Relaxed structures from a DFT study of Co(CH3N(CH2)CH2CH2N(CH3)CH3)Cl2 adsorbed on Co/Si-terminated CoSi(100)

They can include metastable forms and reference structures, such as a clean host or a free molecule. Learned potentials proposed many of the starting structures, and made any amorphous part.

A slab (C6Cl2Co65H15N2Si64, net moment 1.3 μB), relaxed in rev-vdW-DF2 with the first 64 atoms held:
154
Lattice="12.4992 0 0 0 12.4992 0 0 0 25" pbc="T T F"
Co 0 2.219 6
Co 6.25 2.219 6
Co 3.125 5.344 6
Co 9.374 5.344 6
Co 0 8.469 6
Co 6.25 8.469 6
Co 3.125 11.594 6
Co 9.374 11.594 6
Si 0.983 0 6.055
Si 7.232 0 6.055
Si 4.107 3.125 6.055
Si 10.357 3.125 6.055
Si 0.983 6.25 6.055
Si 7.232 6.25 6.055
Si 4.107 9.374 6.055
Si 10.357 9.374 6.055
Si 4.687 0.58 6.874
Si 10.937 0.58 6.874
Co 2.468 1.562 6.929
Co 8.718 1.562 6.929
Si 1.562 3.704 6.874
Si 7.812 3.704 6.874
Co 5.593 4.687 6.929
Co 11.842 4.687 6.929
Si 4.687 6.829 6.874
Si 10.937 6.829 6.874
Co 2.468 7.812 6.929
Co 8.718 7.812 6.929
Si 1.562 9.954 6.874
Si 7.812 9.954 6.874
Co 5.593 10.937 6.929
Co 11.842 10.937 6.929
Co 4.687 2.468 8.21
Co 10.937 2.468 8.21
Co 1.562 5.593 8.21
Co 7.812 5.593 8.21
Co 4.687 8.718 8.21
Co 10.937 8.718 8.21
Co 1.562 11.842 8.21
Co 7.812 11.842 8.21
Si 0.58 1.562 8.264
Si 6.829 1.562 8.264
Si 3.704 4.687 8.264
Si 9.954 4.687 8.264
Si 0.58 7.812 8.264
Si 6.829 7.812 8.264
Si 3.704 10.937 8.264
Si 9.954 10.937 8.264
Co 5.344 0 9.139
Co 11.594 0 9.139
Si 3.125 0.983 9.084
Si 9.374 0.983 9.084
Co 2.219 3.125 9.139
Co 8.469 3.125 9.139
Si 0 4.107 9.084
Si 6.25 4.107 9.084
Co 5.344 6.25 9.139
Co 11.594 6.25 9.139
Si 3.125 7.232 9.084
Si 9.374 7.232 9.084
Co 2.219 9.374 9.139
Co 8.469 9.374 9.139
Si 0 10.357 9.084
Si 6.25 10.357 9.084
Co 0.009 2.226 10.425
Co 6.263 2.212 10.425
Co 3.152 5.343 10.416
Co 9.395 5.361 10.434
Co 0.015 8.459 10.445
Co 6.267 8.458 10.422
Co 3.125 11.582 10.425
Co 9.381 11.583 10.434
Si 7.233 0.005 10.488
Si 4.112 3.119 10.491
Si 10.358 3.136 10.499
Si 0.999 6.242 10.476
Si 7.243 6.248 10.489
Si 4.104 9.37 10.474
Si 10.361 9.38 10.499
Si 0.978 12.496 10.483
Si 4.678 0.57 11.292
Si 10.925 0.585 11.293
Co 2.475 1.532 11.302
Co 8.727 1.542 11.314
Si 1.579 3.688 11.294
Si 7.82 3.695 11.306
Co 5.624 4.65 11.309
Co 11.856 4.697 11.341
Si 4.713 6.807 11.287
Si 10.971 6.831 11.318
Co 2.495 7.795 11.326
Co 8.719 7.834 11.347
Si 1.568 9.934 11.346
Si 7.815 9.95 11.31
Co 5.587 10.918 11.268
Co 11.848 10.92 11.314
Co 4.731 2.47 12.608
Co 10.975 2.501 12.622
Co 1.629 5.591 12.582
Co 7.87 5.62 12.62
Co 4.734 8.733 12.59
Co 10.944 8.734 12.644
Co 7.828 11.826 12.608
Co 1.574 11.863 12.6
Si 3.755 4.645 12.846
Si 10.003 4.655 12.849
Si 0.611 7.745 12.762
Si 6.839 7.792 12.783
Si 3.683 10.908 12.832
Si 9.945 10.901 12.841
Si 0.605 1.545 12.853
Si 6.858 1.529 12.87
Co 11.535 0 13.399
Co 2.221 3.064 13.4
Co 8.455 3.079 13.413
Co 5.359 6.188 13.395
Si 3.265 7.114 13.439
Si 9.478 7.138 13.394
Si 6.236 10.341 13.386
Co 5.304 12.444 13.399
Si 3.196 0.927 13.468
Si 9.436 0.955 13.476
Si 0.118 4.043 13.461
Si 6.349 4.059 13.479
Co 2.269 9.219 13.518
Si 0.009 10.431 13.49
Co 11.606 6.17 13.562
Co 8.355 9.296 13.731
Co 0.242 8.722 14.856
H 10.231 10.535 15.437
C 7.648 9.95 15.473
H 6.578 7.575 15.553
Cl 12.177 6.576 15.733
N 8.343 8.743 15.71
Cl 2.343 9.112 15.766
H 6.594 9.923 15.787
H 8.147 10.875 15.774
H 12.133 11.818 15.788
H 8.05 6.665 15.988
C 7.504 7.605 16.144
H 10.226 7.919 16.112
C 10.38 10.054 16.417
C 9.61 8.748 16.488
N 11.839 9.866 16.573
H 1.028 11.146 16.683
C 12.434 11.221 16.666
H 7.261 7.723 17.214
H 10.021 10.758 17.197
H 9.34 8.52 17.535
H 12.074 11.731 17.579
H 11.76 8.134 17.811
C 12.139 9.161 17.842
H 0.728 9.122 17.974
H 11.688 9.703 18.695

A slab (C6Cl2Co65H15N2Si64, net moment 1.6 μB), relaxed in rev-vdW-DF2 with the first 64 atoms held:
154
Lattice="12.4992 0 0 0 12.4992 0 0 0 25" pbc="T T F"
Co 0 2.219 6
Co 6.25 2.219 6
Co 3.125 5.344 6
Co 9.374 5.344 6
Co 0 8.469 6
Co 6.25 8.469 6
Co 3.125 11.594 6
Co 9.374 11.594 6
Si 0.983 0 6.055
Si 7.232 0 6.055
Si 4.107 3.125 6.055
Si 10.357 3.125 6.055
Si 0.983 6.25 6.055
Si 7.232 6.25 6.055
Si 4.107 9.374 6.055
Si 10.357 9.374 6.055
Si 4.687 0.58 6.874
Si 10.937 0.58 6.874
Co 2.468 1.562 6.929
Co 8.718 1.562 6.929
Si 1.562 3.704 6.874
Si 7.812 3.704 6.874
Co 5.593 4.687 6.929
Co 11.842 4.687 6.929
Si 4.687 6.829 6.874
Si 10.937 6.829 6.874
Co 2.468 7.812 6.929
Co 8.718 7.812 6.929
Si 1.562 9.954 6.874
Si 7.812 9.954 6.874
Co 5.593 10.937 6.929
Co 11.842 10.937 6.929
Co 4.687 2.468 8.21
Co 10.937 2.468 8.21
Co 1.562 5.593 8.21
Co 7.812 5.593 8.21
Co 4.687 8.718 8.21
Co 10.937 8.718 8.21
Co 1.562 11.842 8.21
Co 7.812 11.842 8.21
Si 0.58 1.562 8.264
Si 6.829 1.562 8.264
Si 3.704 4.687 8.264
Si 9.954 4.687 8.264
Si 0.58 7.812 8.264
Si 6.829 7.812 8.264
Si 3.704 10.937 8.264
Si 9.954 10.937 8.264
Co 5.344 0 9.139
Co 11.594 0 9.139
Si 3.125 0.983 9.084
Si 9.374 0.983 9.084
Co 2.219 3.125 9.139
Co 8.469 3.125 9.139
Si 0 4.107 9.084
Si 6.25 4.107 9.084
Co 5.344 6.25 9.139
Co 11.594 6.25 9.139
Si 3.125 7.232 9.084
Si 9.374 7.232 9.084
Co 2.219 9.374 9.139
Co 8.469 9.374 9.139
Si 0 10.357 9.084
Si 6.25 10.357 9.084
Co 0.016 2.223 10.427
Co 6.263 2.216 10.425
Co 3.143 5.349 10.424
Co 9.39 5.343 10.426
Co 0.019 8.468 10.427
Co 6.265 8.461 10.422
Co 3.136 11.581 10.424
Co 9.387 11.592 10.431
Si 7.232 0.001 10.494
Si 4.113 3.124 10.495
Si 10.357 3.136 10.488
Si 7.231 6.243 10.494
Si 0.992 6.26 10.495
Si 4.113 9.371 10.486
Si 10.357 9.377 10.476
Si 0.986 12.493 10.48
Si 4.696 0.565 11.3
Si 10.943 0.573 11.327
Co 2.491 1.523 11.294
Co 8.731 1.537 11.311
Si 1.589 3.701 11.282
Si 7.819 3.693 11.302
Co 5.617 4.66 11.317
Co 11.84 4.708 11.337
Si 4.695 6.818 11.304
Si 10.954 6.809 11.322
Co 8.727 7.792 11.293
Si 1.585 9.946 11.319
Si 7.815 9.948 11.299
Co 5.616 10.907 11.302
Co 11.837 10.945 11.326
Co 2.471 7.821 11.352
Co 4.727 2.475 12.613
Co 10.965 2.488 12.591
Co 1.602 5.596 12.608
Co 7.877 5.615 12.624
Co 4.737 8.737 12.599
Co 10.949 8.689 12.582
Co 1.594 11.844 12.609
Co 7.864 11.869 12.616
Si 0.601 1.541 12.757
Si 0.594 7.737 12.824
Si 6.854 7.809 12.843
Si 3.728 10.908 12.812
Si 9.977 10.95 12.825
Si 6.856 1.551 12.867
Si 3.734 4.658 12.856
Si 10.009 4.68 12.876
Co 2.211 3.047 13.381
Co 8.464 3.089 13.406
Si 0.102 3.99 13.408
Co 5.338 6.201 13.405
Si 9.416 7.203 13.421
Co 8.466 9.338 13.41
Si 12.485 10.2 13.362
Co 5.329 12.435 13.403
Si 3.208 0.91 13.469
Si 9.45 0.973 13.479
Si 6.347 4.068 13.479
Si 3.222 7.187 13.48
Si 6.342 10.319 13.475
Co 2.196 9.322 13.567
Co 11.628 12.464 13.575
Co 11.639 6.106 13.752
Co 0.699 11.026 15.206
H 10.917 8.661 15.346
Cl 12.404 0.584 15.65
C 10.93 5.871 15.589
H 0.921 8.073 15.643
N 12.265 6.321 15.724
Cl 2.626 9.99 15.754
H 10.005 10.734 15.772
H 0.484 4.333 15.934
H 10.764 4.833 15.896
H 1.746 5.591 15.893
H 10.155 6.551 15.952
C 0.739 5.348 16.261
C 0.104 7.67 16.261
C 11.437 8.635 16.317
N 11.813 10.037 16.639
C 10.523 10.765 16.741
H 10.704 11.809 17.014
H 10.71 8.295 17.083
H 0.511 7.515 17.275
H 0.722 5.393 17.363
H 9.883 10.287 17.506
H 0.966 9.624 17.914
C 12.488 10.118 17.954
H 0.145 11.175 18.204
H 11.862 9.65 18.74

A slab (C6Cl2Co65H15N2Si64), relaxed in rev-vdW-DF2 with the first 64 atoms held:
154
Lattice="12.4992 0 0 0 12.4992 0 0 0 25" pbc="T T F"
Co 0 2.219 6
Co 6.25 2.219 6
Co 3.125 5.344 6
Co 9.374 5.344 6
Co 0 8.469 6
Co 6.25 8.469 6
Co 3.125 11.594 6
Co 9.374 11.594 6
Si 0.983 0 6.055
Si 7.232 0 6.055
Si 4.107 3.125 6.055
Si 10.357 3.125 6.055
Si 0.983 6.25 6.055
Si 7.232 6.25 6.055
Si 4.107 9.374 6.055
Si 10.357 9.374 6.055
Si 4.687 0.58 6.874
Si 10.937 0.58 6.874
Co 2.468 1.562 6.929
Co 8.718 1.562 6.929
Si 1.562 3.704 6.874
Si 7.812 3.704 6.874
Co 5.593 4.687 6.929
Co 11.842 4.687 6.929
Si 4.687 6.829 6.874
Si 10.937 6.829 6.874
Co 2.468 7.812 6.929
Co 8.718 7.812 6.929
Si 1.562 9.954 6.874
Si 7.812 9.954 6.874
Co 5.593 10.937 6.929
Co 11.842 10.937 6.929
Co 4.687 2.468 8.21
Co 10.937 2.468 8.21
Co 1.562 5.593 8.21
Co 7.812 5.593 8.21
Co 4.687 8.718 8.21
Co 10.937 8.718 8.21
Co 1.562 11.842 8.21
Co 7.812 11.842 8.21
Si 0.58 1.562 8.264
Si 6.829 1.562 8.264
Si 3.704 4.687 8.264
Si 9.954 4.687 8.264
Si 0.58 7.812 8.264
Si 6.829 7.812 8.264
Si 3.704 10.937 8.264
Si 9.954 10.937 8.264
Co 5.344 0 9.139
Co 11.594 0 9.139
Si 3.125 0.983 9.084
Si 9.374 0.983 9.084
Co 2.219 3.125 9.139
Co 8.469 3.125 9.139
Si 0 4.107 9.084
Si 6.25 4.107 9.084
Co 5.344 6.25 9.139
Co 11.594 6.25 9.139
Si 3.125 7.232 9.084
Si 9.374 7.232 9.084
Co 2.219 9.374 9.139
Co 8.469 9.374 9.139
Si 0 10.357 9.084
Si 6.25 10.357 9.084
Co 0.01 2.208 10.423
Co 6.285 2.223 10.421
Co 3.133 5.347 10.424
Co 9.38 5.328 10.428
Co 0.011 8.468 10.427
Co 6.26 8.468 10.43
Co 3.134 11.598 10.432
Co 9.407 11.592 10.412
Si 0.995 0.001 10.515
Si 4.114 3.135 10.462
Si 10.359 3.122 10.492
Si 0.975 6.25 10.483
Si 7.235 6.24 10.483
Si 4.109 9.384 10.492
Si 10.361 9.367 10.491
Si 7.248 12.487 10.465
Si 4.693 0.549 11.315
Si 10.96 0.56 11.301
Co 8.749 1.54 11.326
Si 1.563 3.693 11.306
Co 5.597 4.711 11.325
Co 11.843 4.659 11.309
Si 4.701 6.839 11.323
Si 10.934 6.807 11.304
Co 2.471 7.804 11.285
Co 8.727 7.765 11.306
Si 7.836 9.922 11.288
Si 1.57 9.967 11.304
Co 5.603 10.933 11.334
Co 11.871 10.904 11.309
Co 2.487 1.534 11.365
Si 7.828 3.676 11.354
Co 4.699 2.452 12.521
Co 10.977 2.476 12.614
Co 1.581 5.642 12.599
Co 7.823 5.581 12.608
Co 10.976 8.725 12.609
Co 4.716 8.753 12.618
Co 7.886 11.818 12.557
Si 6.858 1.476 12.698
Si 3.701 4.68 12.736
Co 1.653 11.887 12.667
Si 0.602 1.548 12.824
Si 6.826 7.746 12.833
Si 9.933 4.618 12.89
Si 0.594 7.801 12.858
Si 3.754 10.95 12.887
Si 9.998 10.894 12.857
Co 2.19 3.095 13.419
Co 11.558 6.185 13.412
Si 3.16 7.219 13.396
Co 2.21 9.341 13.4
Co 8.461 9.289 13.394
Si 6.369 10.26 13.432
Co 11.609 12.434 13.406
Si 9.504 0.869 13.463
Si 0.074 4.078 13.456
Si 6.232 4.131 13.486
Si 9.451 7.155 13.46
Si 0.11 10.323 13.464
Co 5.416 12.395 13.521
Si 3.324 1.021 13.644
Co 8.456 2.93 13.567
Co 5.266 6.197 13.593
Co 6.138 2.283 14.678
H 3.619 4.492 15.092
C 3.024 1.996 15.349
H 2.2 2.787 15.266
Cl 6.073 0.06 15.644
Cl 8.041 2.937 15.789
H 7.442 6.178 15.79
N 5.322 6.272 15.783
H 6.761 7.833 15.752
N 4.249 2.669 15.934
H 4.38 8.169 15.894
H 2.576 1.305 16.083
C 3.981 4.133 16.067
H 3.282 6.779 16.126
H 6.113 4.378 16.226
C 6.644 6.826 16.174
C 4.286 7.173 16.343
C 5.205 4.944 16.47
H 3.146 4.268 16.783
H 4.552 1.064 17.291
C 4.476 2.154 17.31
H 6.717 6.887 17.277
H 4.409 7.25 17.44
H 5.218 5.134 17.562
H 5.419 2.558 17.702
H 3.643 2.461 17.97
